Relaxed structures from a DFT study of the aqueous cleavage of the Si-H bond of Si(SiH3)2(OH)-H (a cluster model of silicon) by HF; 3 further explicit waters

They can include metastable forms and fragments. Learned potentials proposed many of the starting structures.

The reactants' complex (1 F, 15 H, 4 O and 3 Si atoms, singlet), relaxed in B3LYP-D4 in a continuum of water:
23
pbc="F F F"
O -0.452 1.447 0.365
Si 0.352 0.719 1.636
Si 2.615 1.32 1.444
Si 0.098 -1.621 1.571
H -0.184 1.216 2.937
F -2.476 -1.564 -1.666
O 0.606 1.032 -2.132
O -0.218 -1.469 -2.478
O -2.927 0.575 -0.036
H -1.402 1.171 0.211
H 3.39 0.697 2.55
H 2.792 2.795 1.509
H 3.164 0.837 0.149
H -1.338 -2.009 1.572
H 0.731 -2.181 0.347
H 0.754 -2.233 2.759
H -1.499 -1.53 -2.004
H 0.258 1.255 -1.234
H 1.569 1.116 -2.057
H 0.35 -2.045 -1.94
H 0.141 -0.54 -2.352
H -3.497 1.202 -0.507
H -2.828 -0.191 -0.643

The products' complex (1 F, 15 H, 4 O and 3 Si atoms, singlet), relaxed in B3LYP-D4 in a continuum of water:
23
pbc="F F F"
O -0.299 -0.998 -0.401
Si 0.919 -0.663 -1.448
Si 2.932 -1.288 -0.403
Si 0.789 1.539 -2.292
H 0.012 2.29 1.221
F 0.738 -1.648 -2.751
O -0.291 -1.167 2.364
O -2.63 0.199 -0.391
O -2.732 0.122 2.336
H -1.192 -0.532 -0.471
H 3.177 -0.395 0.759
H 2.849 -2.695 0.071
H 4.064 -1.161 -1.357
H 1.479 2.473 -1.367
H 1.45 1.608 -3.622
H -0.631 1.956 -2.432
H -1.859 -0.33 2.45
H -0.202 -1.199 1.384
H -0.347 -2.093 2.643
H -2.548 1.112 -0.707
H -0.304 1.62 1.048
H -2.631 0.98 2.773
H -2.742 0.271 0.593

An intermediate (1 F, 15 H, 4 O and 3 Si atoms, singlet), relaxed in B3LYP-D4 in a continuum of water:
23
pbc="F F F"
O -0.106 -0.735 1.949
Si 0.657 -0.756 0.317
Si 1.272 1.517 0.225
Si 2.409 -2.277 0.687
H -0.619 -1.278 -0.231
F 1.206 -0.749 -1.546
O -2.359 0.557 1.448
O -1.021 0.114 -2.647
O -2.504 1.255 -0.944
H -1.527 0.056 1.717
H 0.467 2.283 -0.769
H 1.127 2.228 1.53
H 2.698 1.665 -0.186
H 2.62 -2.595 2.129
H 3.703 -1.754 0.162
H 2.16 -3.574 -0.008
H -0.814 0.741 -3.358
H -3.105 -0.021 1.673
H -2.409 0.917 0.063
H -0.143 -0.208 -2.305
H 0.427 -0.361 2.667
H -2.283 2.203 -0.958
H -1.857 0.771 -1.613
